Relaxed structures: Ti3Lu on amorphous HfO2

The learned potential PET-MAD made the oxide and the electrode by melting and quenching. DFT then relaxed the atoms toward forces of 0.1 eV/Å.

A periodic stack of oxide and electrode (Hf42Lu15O84Ti44), relaxed in r2SCAN:
185
Lattice="10.5 0 0 0 10.5 0 0 0 25.3653" pbc="T T T"
Hf 1.64 0.094 0.01
Hf 8.637 0.275 0.059
Hf 4.226 5.171 0.1
O 10.414 9.183 0.183
O 8.663 2.369 0.281
Hf 5.238 10.454 0.313
Hf 7.188 6.662 0.367
O 7.166 9.511 0.938
O 1.202 1.871 1.035
O 6.022 5.126 1.222
O 1.395 7.182 1.314
O 3.438 3.842 1.376
O 0.473 4.342 1.481
O 3.847 6.406 1.697
O 4.663 9.101 1.728
O 1.888 9.733 1.839
O 9.45 0.382 1.943
O 5.726 1.041 2.027
O 9.43 7.025 2.126
Hf 10.421 9.002 2.324
Hf 1.968 3.115 2.422
O 6.724 7.229 2.44
Hf 3.062 8.05 2.455
Hf 0.517 5.875 2.767
Hf 5.297 5.69 3.014
Hf 6.452 9.427 2.951
O 8.518 8.922 3.301
Hf 8.859 1.763 3.409
O 2.877 1.747 3.603
Hf 4.855 1.798 3.668
O 0.233 2.644 3.728
O 1.347 7.678 3.685
O 5.202 3.826 3.818
O 2.039 4.825 3.753
Hf 8.312 6.932 3.964
O 4.296 7.279 4.017
O 7.429 0.472 4.126
O 9.597 5.356 4.102
O 0.236 9.989 4.192
O 4.986 10.312 4.244
O 7.852 3.236 4.348
O 6.645 5.888 4.68
Hf 1.254 1.33 5.136
O 6.849 8.546 5.08
O 9.516 1.331 5.309
O 9.572 7.771 5.323
Hf 8.827 9.703 5.278
Hf 9.534 3.634 5.608
O 5.403 2.019 5.717
Hf 1.106 8.473 5.67
Hf 6.444 4.048 5.768
Hf 2.502 4.984 5.755
Hf 5.272 7.264 5.902
O 2.235 10.193 5.945
O 2.531 2.861 6.039
Hf 5.941 0.016 6.078
O 4.521 5.129 6.089
O 2.477 7.009 6.213
O 0.6 4.767 6.408
O 4.888 8.996 6.811
O 10.297 9.743 6.801
O 7.774 0 6.916
O 8.362 4.869 6.885
Ti 9.707 1.171 7.346
Lu 4.141 2.359 7.593
Ti 1.165 3.057 7.635
Ti 1.82 0.049 7.876
Ti 10.156 5.557 7.996
Ti 4.674 5.445 8.084
Ti 7.242 5.929 8.194
Ti 2.168 7.286 8.263
Ti 8.441 3.275 8.434
Ti 10.252 8.692 8.474
Ti 7.538 0.454 8.97
Lu 4.87 8.84 8.971
Ti 6.18 3.681 9.527
Ti 2.47 4.745 9.6
Ti 10.207 0.725 9.94
Ti 2.316 1.903 9.926
Ti 7.82 8.12 9.916
Ti 0.079 3.584 10.044
Ti 0.53 6.77 10.309
Ti 1.828 9.342 10.253
Ti 5.149 1.102 10.408
Ti 5.578 6.093 10.65
Lu 8.525 5.408 10.884
Ti 3.046 7.104 10.989
Ti 4.353 3.586 11.435
Ti 9.467 9.245 11.59
Ti 6.795 10.043 11.592
Lu 8.028 2.274 11.755
Lu 1.174 1.207 12.585
Lu 1.641 4.548 12.563
Lu 7.278 7.489 12.929
Lu 4.015 9.498 12.919
Lu 1.002 7.866 13.003
Ti 6.325 4.391 13.211
Ti 4.229 6.156 13.201
Ti 5.455 1.684 13.477
Ti 9.259 4.632 13.801
Ti 9.108 0.281 13.949
Ti 7.658 2.72 14.864
Ti 9.247 8.145 15.021
Ti 6.735 10.188 14.993
Ti 1.122 9.994 15.127
Ti 1.011 5.832 15.167
Ti 5.368 7.765 15.211
Ti 2.923 7.641 15.262
Lu 2.93 2.491 15.362
Ti 7.283 5.608 15.437
Ti 4.591 4.987 15.552
Lu 0.021 2.508 15.755
Ti 4.089 10.293 16.011
Ti 5.615 2.238 16.314
Ti 9.57 5.521 16.518
Ti 9.481 10.303 16.696
Ti 0.577 7.958 17.04
Lu 7.606 7.968 17.45
Ti 1.63 0.237 17.691
Lu 1.814 5.237 17.831
Lu 4.155 7.812 18.03
O 6.019 2.275 18.263
Lu 6.395 4.696 18.322
O 8.139 9.995 18.386
O 10.362 4.378 18.563
Hf 6.189 0.226 18.732
Hf 3.871 2.444 18.754
O 7.502 6.622 19.129
O 5.765 8.741 19.197
Hf 0.583 2.659 19.327
O 4.979 6.187 19.322
O 2.191 1.37 19.383
O 2.604 3.996 19.45
Hf 9.757 10.063 19.637
Hf 9.274 5.795 19.72
O 7.919 4.111 19.848
O 1.332 9.564 19.88
O 4.552 0.752 19.961
O 9.644 1.56 20.195
O 5.154 3.676 20.15
O 9.732 7.978 20.356
O 7.015 0.893 20.569
Hf 6.329 7.338 20.617
Hf 3.795 5.216 20.696
Hf 2.928 0.007 20.804
Hf 1.272 7.718 20.84
Hf 6.831 2.877 20.996
O 0.9 2.861 21.4
O 10.206 5.331 21.475
O 2.192 6.067 21.61
O 3.083 8.638 21.637
O 7.037 8.955 21.594
O 8 6.598 21.673
O 9.883 10.139 21.762
O 4.91 6.648 21.92
O 3.356 3.924 22.244
Hf 10.036 1.598 22.288
Hf 8.929 8.41 22.445
O 2.603 0.95 22.459
O 5.466 1.915 22.53
Hf 6.665 0.187 22.605
O 7.214 4.163 22.579
Hf 1.321 4.475 22.584
O 8.041 1.81 22.686
O 0.391 7.826 22.769
Hf 8.827 5.382 23.12
O 9.827 3.467 23.317
Hf 4.056 7.866 23.382
Hf 3.675 2.349 23.457
O 5.194 9.55 23.716
O 8.207 9.826 23.69
O 1.902 3.259 24.196
O 0.294 5.491 24.211
O 8.548 7.192 24.182
O 0.032 1.032 24.288
Hf 7.065 3.072 24.296
O 2.905 6.337 24.297
O 2.477 8.873 24.466
O 5.103 3.561 24.551
O 6.677 1.057 24.738
O 5.504 6.899 24.723
Hf 1.033 7.37 24.689
O 7.921 4.868 24.961
O 3.546 0.937 25.116
Hf 0.087 3.17 25.217

A periodic stack of oxide and electrode (Hf42Lu15O84Ti44), relaxed in r2SCAN:
185
Lattice="10.5 0 0 0 10.5 0 0 0 24.9314" pbc="T T T"
O 6.513 8.967 0.116
Hf 7.107 0.383 0.199
O 0.596 1.073 0.215
O 4.692 1.185 0.245
O 9.195 8.157 0.236
O 7.098 2.337 0.698
Hf 2.348 7.483 0.785
O 0.811 5.954 0.865
O 3.676 9.082 0.943
O 8.679 0.13 1.54
O 3.879 3.201 1.473
O 9.493 3.602 1.696
O 5.972 4.378 1.665
O 3.988 6.641 1.712
O 6.861 6.916 1.654
Hf 5.367 8.364 1.739
O 2.491 0.667 1.972
Hf 10.271 1.629 1.95
Hf 9.746 8.739 2.139
O 5.986 10.419 2.134
O 1.263 8.421 2.194
Hf 4.348 1.373 2.362
Hf 7.502 3.368 2.565
Hf 0.021 5.12 2.634
Hf 4.154 4.84 2.65
O 9.398 6.765 2.668
O 2.108 5.012 3.004
O 0.083 0.032 3.147
O 8.668 1.843 3.444
O 8.164 8.796 3.413
Hf 7.473 0.213 3.629
O 6.102 2.1 3.563
O 0.675 2.667 3.575
Hf 7.439 6.778 3.633
Hf 2.006 9.818 3.692
O 8.188 4.818 3.767
O 5.717 8.182 3.774
O 3.973 0.185 4.036
O 3.719 3.034 4.091
O 5.504 5.51 4.05
O 0.366 8.382 4.639
O 3.023 8.322 4.676
Hf 1.926 3.769 4.771
O 0.313 5.306 4.797
Hf 10.252 1.406 5.13
O 8.78 0.006 5.335
O 6.257 0.056 5.259
O 1.492 0.341 5.319
Hf 4.886 1.693 5.46
O 8.203 6.994 5.545
Hf 4.82 9.028 5.456
Hf 1.554 7.03 5.59
O 2.885 5.327 5.816
O 9.317 2.999 5.955
Hf 4.998 5.285 5.969
Hf 9.063 4.981 6.104
Hf 9.394 8.596 6.067
O 1.431 2.8 6.446
O 6.928 4.876 6.516
O 5.05 7.24 6.472
O 4.024 0.258 6.649
O 4.564 3.374 6.649
Ti 7.441 0.432 7.036
O 2.268 8.12 7.204
Lu 1.937 10.363 7.45
Lu 7.175 6.88 7.694
Lu 10.079 2.485 8.041
Lu 2.682 3.911 7.958
Lu 6.35 3.378 8.18
Ti 0.544 7.583 8.262
Ti 4.985 0.651 8.448
Lu 3.894 7.485 8.53
Ti 9.709 9.968 8.782
Ti 9.406 5.001 9.288
Ti 6.65 9.273 9.283
Ti 7.913 1.121 9.648
Ti 1.438 6.022 10.153
Ti 9.024 7.64 10.182
Ti 0.928 0.991 10.404
Ti 6.349 6.835 10.47
Ti 3.923 9.989 10.5
Ti 3.515 2.212 10.562
Ti 4.245 4.962 10.554
Ti 1.258 3.778 10.75
Ti 1.213 8.666 10.856
Ti 7.098 4.25 11.043
Ti 6.002 1.464 11.272
Ti 9.265 2.677 11.467
Ti 3.933 7.504 11.6
Ti 9.164 10.072 11.823
Ti 9.55 5.296 12.002
Ti 6.211 9.325 12.032
Ti 1.522 2.286 12.745
Ti 7.942 7.356 12.782
Ti 5.624 5.847 12.915
Ti 4.134 0.375 13.037
Ti 0.075 7.702 13.073
Lu 2.282 5.428 13.201
Ti 1.311 10.195 13.447
Lu 4.795 3.215 13.499
Ti 7.793 3.958 13.688
Ti 9.717 1.343 13.943
Ti 2.924 8.344 13.945
Ti 6.949 0.796 13.99
Ti 10.388 3.926 14.323
Ti 8.912 9.248 14.546
Lu 6.045 8.239 14.967
Ti 8.851 6.295 15.105
Ti 0.969 7.284 15.544
Lu 2.45 2.71 15.61
Ti 6.299 4.914 15.654
Ti 3.686 6.292 15.767
Lu 3.94 10.303 16.069
Ti 8.494 2.597 16.185
Ti 5.798 2.048 16.412
Ti 7.463 10.449 16.562
Lu 0.398 0.283 16.684
Ti 4.535 4.199 17.492
Ti 5.693 6.778 17.58
Lu 1.542 5.066 17.719
Lu 8.917 8.031 17.766
O 8.896 3.146 18.143
O 0.306 9.203 18.148
Hf 7.629 4.819 18.382
Lu 2.421 8.405 18.364
O 3.778 10.269 18.419
O 5.216 2.4 18.458
Hf 3.016 1.729 18.598
O 7.72 9.866 18.588
Hf 7.527 1.602 18.757
O 7.387 6.886 18.945
O 4.584 7.813 19.031
Hf 5.655 9.611 19.02
O 5.579 4.984 19.093
O 1.135 0.895 19.212
Hf 0.003 2.618 19.424
O 0.165 4.631 19.388
O 2.023 6.476 19.403
Hf 3.98 6.039 19.833
O 9.658 7.832 19.953
O 9.127 1.186 20.161
O 7.371 3.449 20.151
Hf 10.446 9.864 20.191
O 6.24 0.933 20.308
Hf 5.289 3.083 20.395
Hf 0.308 6.197 20.594
O 1.696 8.802 20.55
O 3.47 2.132 20.683
Hf 7.768 7.489 20.899
O 6.113 8.762 20.973
O 8.872 5.68 21.193
O 4.041 4.559 21.303
O 0.745 2.557 21.362
O 8.674 9.545 21.443
O 6.328 5.944 21.675
O 3.832 7.267 21.732
Hf 7.645 1.119 21.851
O 1.408 5.155 21.945
Hf 2.49 3.251 22.138
O 6.212 2.818 22.336
Hf 7.679 4.409 22.324
O 0.455 10.289 22.293
Hf 2.225 8.357 22.468
O 8.817 2.68 22.551
O 0.235 7.41 22.565
Hf 5.546 8.907 22.908
Hf 4.574 5.742 22.969
O 7.761 7.928 22.997
O 3.682 9.625 23.149
O 6.382 0.211 23.15
Hf 0.096 1.742 23.217
O 2.321 1.599 23.331
Hf 9.585 9.039 23.305
O 8.807 0.438 23.765
O 3.809 4.019 23.755
Hf 0.471 5.517 23.821
O 0.722 3.593 23.85
O 8.892 5.476 23.884
O 2.538 6.637 23.859
O 6.388 4.885 24.01
O 5.388 7.2 24.069
O 1.477 9.017 24.399
Hf 7.436 6.783 24.641
Hf 2.644 0.246 24.788
Hf 5.313 3.254 24.906

A periodic stack of oxide and electrode (Hf42Lu15O84Ti44), relaxed in r2SCAN:
185
Lattice="10.5 0 0 0 10.5 0 0 0 24.7152" pbc="T T T"
O 6.639 1.027 0.148
Hf 8.391 6.931 0.118
O 1.275 0.729 0.176
Hf 1.069 4.172 0.382
Hf 6.444 9.656 0.824
O 7.992 3.089 1.045
O 2.647 3.174 1.232
O 7.31 5.682 1.339
O 9.852 6.154 1.314
O 5.078 2.861 1.416
O 2.257 8.849 1.415
O 4.019 0.295 1.518
O 4.593 6.466 1.506
O 1.83 5.815 1.642
O 7.707 8.195 1.7
O 10.455 3.093 1.814
O 10.129 9.424 1.796
Hf 0.194 0.909 1.893
Hf 0.739 7.617 2.081
Hf 6.696 2.013 2.211
O 7.617 0.212 2.288
Hf 8.742 4.451 2.382
O 5.393 8.854 2.475
Hf 3.531 2.17 2.747
Hf 6.322 6.944 2.738
O 1.889 0.626 2.854
Hf 3.523 9.356 2.954
Hf 3.317 5.764 3.076
Hf 8.648 9.457 3.463
O 5.31 1.468 3.622
O 7.708 3.063 3.625
O 2.314 7.655 3.571
O 4.136 4.041 3.651
O 7.386 5.478 3.813
O 10.129 7.78 3.819
O 10.02 0.495 3.875
O 9.865 4.97 4.022
O 4.829 6.707 4.142
O 7.498 7.969 4.247
O 2.428 2.417 4.472
O 3.495 10.312 4.714
O 2.08 5.303 4.839
Hf 8.829 6.568 4.891
Hf 1.376 0.658 4.973
O 7.602 10.484 5.081
Hf 5.451 0.531 5.448
Hf 6.948 4.181 5.425
Hf 1.527 7.323 5.6
O 0.083 2.125 5.681
Hf 3.424 3.801 5.689
O 0.968 9.271 5.694
Hf 0.331 4.234 5.808
Hf 8.614 1.521 5.989
O 6.667 2.254 5.982
O 5.572 9.072 6.078
O 8.763 3.779 6.226
O 5.144 4.792 6.206
O 10.331 6.293 6.233
O 7.381 6.116 6.313
Hf 5.322 7.012 6.304
O 4.323 2.057 6.376
O 3.322 7.646 6.401
O 1.893 3.218 6.918
Lu 7.288 9.343 7.534
Ti 4.091 9.3 7.551
Ti 0.49 1.978 7.733
Lu 0.277 9.458 7.754
Ti 3.208 1.583 7.9
Ti 6.113 2.083 7.952
Ti 8.953 3.677 8.273
Ti 4.771 4.854 8.333
Ti 7.632 6.083 8.331
Ti 0.104 6.228 8.281
Ti 2.89 7.031 8.31
Ti 2.061 4.279 8.574
Ti 8.607 1.19 9.012
Ti 5.484 7.427 9.167
Ti 5.019 0.26 9.675
Ti 9.015 7.88 9.973
Lu 2.328 9.844 9.953
Ti 4.034 2.732 10.119
Ti 6.634 3.966 10.088
Ti 0.963 2.326 10.199
Ti 7.021 9.262 10.741
Lu 3.482 5.575 10.876
Ti 9.998 10.35 10.864
Lu 9.366 5.076 10.997
Ti 6.865 1.58 11.234
Ti 4.407 8.411 11.332
Lu 1.027 7.462 11.526
Ti 6.611 6.516 11.606
Ti 9.482 2.275 11.88
Ti 2.166 1.185 12.215
Ti 1.292 3.922 12.421
Ti 4.744 0.36 12.596
Ti 8.808 7.532 12.915
Lu 4.509 3.365 13.02
Ti 8.13 0.323 13.154
Ti 7.533 3.542 13.254
Ti 6.328 8.685 13.372
Ti 10.456 9.656 13.474
Ti 2.619 9.336 13.696
Lu 3.993 6.558 13.838
Ti 0.392 1.92 14.221
Ti 9.751 4.679 14.353
Ti 7.062 6.167 14.562
Ti 0.704 7.349 14.555
Ti 6.132 1.407 14.685
Ti 3.166 1.416 14.847
Ti 1.97 4.183 14.999
Ti 8.595 1.788 15.391
Lu 8.242 8.976 15.67
Lu 4.632 9.433 16.011
Ti 7.577 4.112 16.106
Lu 4.579 3.947 16.334
Lu 1.014 10.034 16.396
Ti 0.108 3.09 16.683
Lu 2.811 6.735 16.678
Lu 9.568 6.182 17.036
Ti 6.226 6.603 17.192
Lu 6.266 1.344 17.601
O 4.628 5.458 17.884
O 4.708 8.072 17.883
Ti 3.2 1.583 18.005
O 7.614 5.284 18.03
O 10.255 4.372 18.285
O 1.194 2.249 18.369
O 1.798 6.24 18.458
O 0.548 9.83 18.597
Hf 1.742 4.237 18.948
Hf 8.548 3.787 19.14
O 9.545 7.132 19.087
Hf 0.858 7.901 19.113
O 6.746 2.801 19.21
O 6.576 10.41 19.194
Hf 4.598 9.631 19.339
Hf 4.46 6.553 19.583
O 2.923 0.412 19.683
O 9.133 1.851 19.708
Hf 7.556 6.812 19.683
Hf 0.487 0.97 19.785
Hf 4.8 3.352 19.839
O 2.966 8.182 19.828
O 3.318 4.836 20.125
O 5.837 7.953 20.378
O 5.899 5.247 20.535
Hf 7.284 1.206 20.599
O 8.526 5.154 20.743
O 5.26 1.536 20.785
O 0.844 4.947 20.871
O 0.657 7.828 21.238
O 1.462 2.023 21.254
O 10.153 0.134 21.505
O 8.184 7.846 21.517
Hf 3.43 1.213 21.625
O 4.365 9.606 21.61
Hf 2.52 8.418 21.837
O 3.94 3.252 21.947
O 7.661 2.797 21.955
Hf 10.05 6.153 22.025
O 3.482 6.604 21.984
O 7.262 10.272 22.003
Hf 2.477 4.719 22.128
Hf 6.878 4.825 22.305
Hf 6.114 8.608 22.311
Hf 9.101 9.337 22.648
O 2.061 10.311 22.614
Hf 0.536 1.497 23.106
O 5.951 6.622 23.18
O 8.482 5.526 23.316
O 0.886 5.458 23.381
O 1.96 3.063 23.545
O 9.909 7.756 23.625
O 3.979 1.162 23.651
O 6.106 3.662 23.722
O 9.229 0.583 23.847
O 2.67 8.086 23.833
Hf 7.976 2.268 23.936
O 9.945 3.026 23.854
O 3.489 4.972 24.044
O 7.519 8.733 24.002
Hf 4.196 6.8 24.24
O 4.982 8.928 24.235
Hf 4.206 3.051 24.319
Hf 2.987 10.046 24.568

A periodic stack of oxide and electrode (Hf42Lu15O84Ti44), relaxed in r2SCAN:
185
Lattice="10.5 0 0 0 10.5 0 0 0 25.0819" pbc="T T T"
O 4.79 0.3 0.046
O 9.009 8.2 0.025
Hf 5.579 4.252 0.109
Hf 3.366 1.794 0.217
Hf 3.042 7.015 0.327
Hf 7.302 7.052 0.604
O 1.428 1.262 0.71
O 9.002 5.825 0.873
O 7.24 10.07 1.014
O 9.355 2.804 1.162
O 1.284 6.43 1.213
O 4.495 3.089 1.389
O 0.716 9.338 1.42
O 3.201 8.809 1.504
Hf 7.509 1.662 1.561
O 5.628 7.675 1.57
O 6.611 5.252 1.68
Hf 5.146 9.701 1.732
O 3.66 5.821 1.855
Hf 9.281 9.454 1.852
O 3.501 0.808 2.187
Hf 8.909 4.461 2.29
O 8.225 7.899 2.572
O 8.786 0.636 2.792
O 5.956 0.987 2.835
Hf 2.021 10.024 2.845
O 7.592 3.095 2.955
O 2.448 3.601 3.033
Hf 1.854 5.618 3.074
Hf 5.214 5.771 3.074
Hf 4.057 2.462 3.482
O 0.06 4.41 3.457
O 4.969 9.271 3.713
O 0.043 9.694 3.827
O 5.429 4.01 3.98
O 8.224 5.463 4.021
O 0.573 6.921 4.004
O 2.161 1.183 4.282
O 3.423 6.182 4.39
Hf 7.832 7.458 4.446
O 2.513 8.964 4.548
O 5.904 6.983 4.552
Hf 1.284 3.041 4.707
Hf 6.045 0.136 4.795
Hf 9.23 0.536 4.835
O 9.933 2.305 4.907
Hf 7.375 3.583 5.011
O 7.695 9.418 4.988
O 4.7 1.515 5.249
Hf 4.187 7.954 5.236
O 7.463 1.557 5.266
Hf 10.276 5.532 5.418
O 3.223 3.378 5.532
Hf 0.664 8.471 5.525
O 9.285 7.372 5.853
Lu 2.986 0.362 6.216
O 8.618 4.479 6.278
Hf 2.723 5.206 6.264
O 4.892 9.59 6.258
O 9.947 9.988 6.439
O 0.846 4.065 6.505
O 1.246 6.674 6.477
O 3.891 6.983 7.011
Lu 4.829 2.936 7.156
Lu 8.687 8.559 7.654
Ti 7.687 4.515 7.966
Ti 0.669 10.333 8.087
Ti 5.013 5.895 8.333
Lu 2.039 7.52 8.387
Lu 5.23 9.296 8.38
Lu 0.6 3.25 8.513
Ti 8.159 1.831 8.729
Ti 2.872 1.418 9.302
Ti 7.138 7.005 9.725
Ti 5.561 1.615 9.799
Ti 3.481 4.085 9.874
Ti 9.349 5.415 10.022
Ti 7.674 10.234 10.053
Ti 6.386 4.397 10.236
Ti 10.283 0.821 10.413
Ti 2.231 9.752 10.431
Lu 10.058 8.283 10.73
Ti 5.028 6.546 11.146
Ti 8.702 3.011 11.21
Ti 4.981 9.58 11.24
Ti 1.436 2.74 11.572
Lu 2.17 6.659 11.674
Ti 6.864 1.169 12.112
Ti 3.626 1.085 12.15
Ti 5.086 3.264 12.154
Ti 7.036 8.53 12.227
Ti 7.74 5.717 12.304
Ti 10.36 4.975 12.468
Ti 1.778 9.747 13.008
Lu 9.307 10.367 13.158
Ti 3.016 4.27 13.372
Ti 4.231 7.966 13.419
Ti 9.55 7.446 13.64
Ti 10.152 2.597 13.709
Ti 7.468 3.205 13.898
Ti 5.507 5.241 13.897
Ti 5.477 10.426 14.05
Ti 2.28 1.724 14.501
Ti 1.495 7.573 14.685
Ti 4.951 2.689 14.792
Ti 1.162 4.719 14.771
Ti 9.05 5.287 14.976
Lu 6.721 7.617 14.996
Ti 3.242 9.709 15.303
Ti 0.69 10.144 15.586
Ti 3.588 6.32 15.805
Lu 7.865 0.63 15.853
Lu 10.275 2.921 16.701
Lu 3.037 3.489 16.936
Lu 6.46 4.558 17.033
Ti 1.015 5.764 17.044
Lu 9.193 7.899 17.017
Ti 5.133 0.994 17.156
Ti 4.907 8.736 17.288
Ti 2.04 8.462 17.534
Ti 2.705 0.514 17.6
O 9.084 1.391 17.622
Hf 10.392 0.016 18.519
O 0.38 8.499 18.593
Hf 3.773 6.084 18.732
O 7.502 3.599 18.75
Hf 7.506 1.606 18.921
O 5.704 5.534 18.923
O 6.044 8.854 19.039
O 1.438 5.826 19.066
O 3.485 8.07 19.079
O 5.566 1.017 19.185
O 3.229 4.003 19.152
O 8.527 7.602 19.216
O 2.948 0.699 19.621
O 8.567 10.417 19.681
Hf 10.318 6.847 19.82
Hf 1.269 3.855 19.915
Hf 4.251 2.409 19.958
Hf 4.407 9.717 19.96
Hf 7.067 4.895 20.306
O 9.21 5.209 20.353
O 0.537 0.261 20.497
Hf 7.408 8.656 20.453
O 10.273 2.812 20.881
O 7.537 1.744 21.047
O 5.573 3.531 21.001
O 0.714 7.814 21.224
O 2.601 2.774 21.329
O 6.809 6.742 21.273
Hf 9.41 0.997 21.515
Hf 2.156 0.737 21.637
O 4.456 0.914 21.64
O 5.599 8.907 21.647
O 2.994 9.336 21.625
O 1.246 4.931 21.666
O 3.808 6.178 21.785
O 8.593 9.598 22.14
O 7.575 4.271 22.238
Hf 9.588 4.429 22.274
Hf 2.266 7.51 22.287
Hf 6.601 2.519 22.675
Hf 2.913 4.397 22.928
O 9.515 6.356 22.875
Hf 5.522 6.896 22.858
O 0.498 0.827 22.991
O 8.995 2.334 23.163
Hf 4.716 10.047 23.169
O 6.572 0.548 23.336
O 4.681 3.093 23.628
O 2.804 0.349 23.711
O 3.949 8.1 23.744
O 1.929 6.024 23.811
O 1.243 8.246 24.028
Hf 7.951 9.749 24.005
O 6.524 8.341 24.075
O 2.083 3.097 24.222
O 10.356 4.379 24.21
O 6.654 5.821 24.214
O 4.21 5.53 24.307
Hf 10.473 2.455 24.628
Hf 10.422 6.476 24.579
Hf 1.01 10.12 24.609
O 9.521 0.252 25.044
O 6.92 2.779 24.951

A periodic stack of oxide and electrode (Hf42Lu15O84Ti44), relaxed in r2SCAN:
185
Lattice="10.5 0 0 0 10.5 0 0 0 24.9645" pbc="T T T"
Hf 6.354 3.75 0.167
Hf 1.507 1.557 0.286
O 6.031 1.67 0.304
Hf 10.335 8.641 0.324
Hf 2.956 4.585 0.637
Hf 8.116 1.153 0.729
O 4.354 6.338 0.839
O 1.25 10.076 0.814
O 6.99 5.5 1.018
O 10.165 1.994 1.067
O 0.455 4.749 1.145
O 8.869 7.456 1.175
O 9.116 9.939 1.204
O 3.831 9.895 1.38
O 2.604 2.68 1.591
O 6.182 8.004 1.692
O 0.996 7.702 1.823
O 6.841 10.483 1.999
O 5.316 4.009 2.054
O 7.828 2.638 2.265
O 2.709 5.375 2.491
Hf 5.679 6.146 2.466
Hf 7.943 8.703 2.619
Hf 9.842 3.187 2.719
Hf 2.026 9.354 2.653
Hf 0.866 5.862 2.832
Hf 5.139 9.867 2.909
O 9.405 5.042 3.173
O 1.486 0.753 3.284
O 4.53 1.18 3.449
Hf 6.064 2.669 3.389
O 7.523 6.804 3.494
Hf 2.668 2.472 3.703
O 3.653 8.797 3.777
O 1.122 3.748 3.866
O 8.849 9.882 4.036
O 9.661 2.031 4.297
O 0.872 8.94 4.259
O 6.387 8.955 4.252
O 4.993 6.312 4.427
O 4.395 3.316 4.565
O 6.91 4.049 4.682
Hf 0.017 0.196 4.815
O 0.365 6.278 4.832
Hf 8.665 6.018 4.924
O 6.711 1.376 4.965
O 2.474 1.586 5.572
Hf 4.702 8.037 5.649
Hf 8.2 2.585 5.755
O 8.852 7.999 5.81
Hf 7.522 9.814 5.766
O 9.346 4.278 5.853
Hf 5.168 4.836 5.877
Lu 4.647 1.472 6.063
Hf 0.645 7.859 6.196
O 8.998 0.707 6.293
Hf 0.9 4.547 6.326
O 2.74 7.994 6.268
O 5.392 9.982 6.287
O 3.066 4.666 6.361
O 0.618 9.887 6.757
O 5.29 3.192 7.206
Ti 2.951 6.333 7.339
Lu 1.67 1.133 7.52
Ti 8.851 4.533 7.86
Lu 8.286 7.506 7.874
Ti 5.631 9.74 8.24
Ti 9.068 1.287 8.25
Ti 5.312 6.929 8.441
Ti 6.764 2.799 8.538
Lu 3.538 3.663 8.55
Ti 3.137 8.684 8.539
Ti 0.49 6.322 8.754
Ti 0.158 9.259 8.96
Ti 0.445 3.535 9.195
Ti 3.519 0.599 9.847
Ti 8.011 10.007 9.758
Ti 3.071 6.431 10.088
Ti 0.752 1.089 10.529
Ti 9.02 5.213 10.493
Ti 4.778 8.779 10.644
Ti 5.909 1.307 10.657
Ti 8.619 2.389 10.715
Ti 7.494 7.577 10.709
Lu 5.937 4.678 11.075
Ti 2.087 9.089 11.3
Ti 10.192 7.653 11.48
Ti 0.843 5.048 11.554
Lu 3.105 3.125 11.738
Ti 9.576 10.426 12.078
Ti 6.917 9.716 12.284
Ti 4.229 0.273 12.709
Ti 5.655 7.31 12.668
Ti 8.036 5.813 12.858
Lu 2.837 6.364 13.019
Ti 9.913 3.262 13.085
Lu 6.913 2.299 13.382
Ti 1.72 1.248 13.611
Ti 8.86 8.362 13.843
Ti 10.3 5.792 14.148
Ti 4.149 2.795 14.41
Ti 5.335 5.317 14.423
Lu 1.136 8.946 14.405
Ti 9.423 0.893 14.552
Ti 1.712 3.865 14.558
Ti 4.292 8.58 14.66
Ti 6.474 10.284 14.861
Ti 6.952 7.41 15.104
Ti 7.897 4.409 15.203
Ti 3.849 0.61 15.643
Ti 10.183 3.525 16.164
Lu 2.72 6.227 16.317
Ti 7.922 1.776 16.509
Lu 1.015 0.809 16.724
Ti 5.674 2.837 16.825
Lu 8.75 9.371 16.84
Ti 3.137 3.08 17.051
Lu 9.58 6.399 17.219
Lu 6.16 5.78 17.443
Lu 5.521 9.197 17.426
O 1.308 6.625 17.997
O 10.147 4.375 18.1
O 0.415 10.323 18.583
O 8.485 1.742 18.719
O 6.301 3.577 18.727
O 7.944 5.867 18.73
O 5.664 7.457 18.741
O 9.533 8.069 18.751
O 7.562 9.798 18.787
Hf 8.351 3.839 18.886
Hf 1.486 4.731 18.919
O 2.596 2.967 19.114
Hf 6.423 1.284 19.225
Hf 1.117 8.343 19.2
O 4.992 10.384 19.185
Hf 3.365 0.98 19.323
Hf 4.435 3.971 19.632
Hf 7.615 7.804 19.615
O 3.01 8.724 19.767
Hf 9.366 0.134 19.943
O 3.1 5.622 19.993
Hf 4.416 7.373 20.369
O 4.872 2.173 20.562
O 5.557 5.491 20.662
O 0.865 6.875 20.713
O 0.904 4.168 20.835
O 8.003 3.756 20.914
O 0.529 9.34 21.023
O 7.47 0.851 21.06
O 10.008 1.549 21.118
O 8.585 9.092 21.128
O 2.426 0.961 21.221
O 8.331 6.614 21.216
O 6.047 8.354 21.177
Hf 1.162 2.519 22.024
O 3.093 3.656 21.971
Hf 7.058 5.277 21.989
Hf 2.001 5.582 21.997
Hf 9.95 7.679 22.025
O 3.402 7.117 22.082
Hf 8.256 2.248 22.416
Hf 7.047 9.687 22.459
Hf 1.905 9.899 22.523
Hf 4.529 2.452 22.744
O 5.467 0.534 22.758
O 9.911 3.252 22.792
O 6.416 3.352 22.874
O 0.199 5.911 23.041
O 0.883 0.831 23.378
O 5.852 6.314 23.409
O 0.728 8.504 23.462
O 8.614 8.282 23.625
O 8.116 0.582 23.669
O 3.435 9.169 23.694
O 8.225 5.517 23.753
O 2.619 5.85 24.026
Hf 4.136 7.233 23.984
O 3.372 1.326 24.065
O 1.446 3.365 24.116
O 6.028 8.83 24.15
Hf 9.959 4.495 24.302
O 4.458 3.779 24.419
O 8.261 3.058 24.628
Hf 4.808 10.497 24.652
Hf 7.317 7.145 24.775
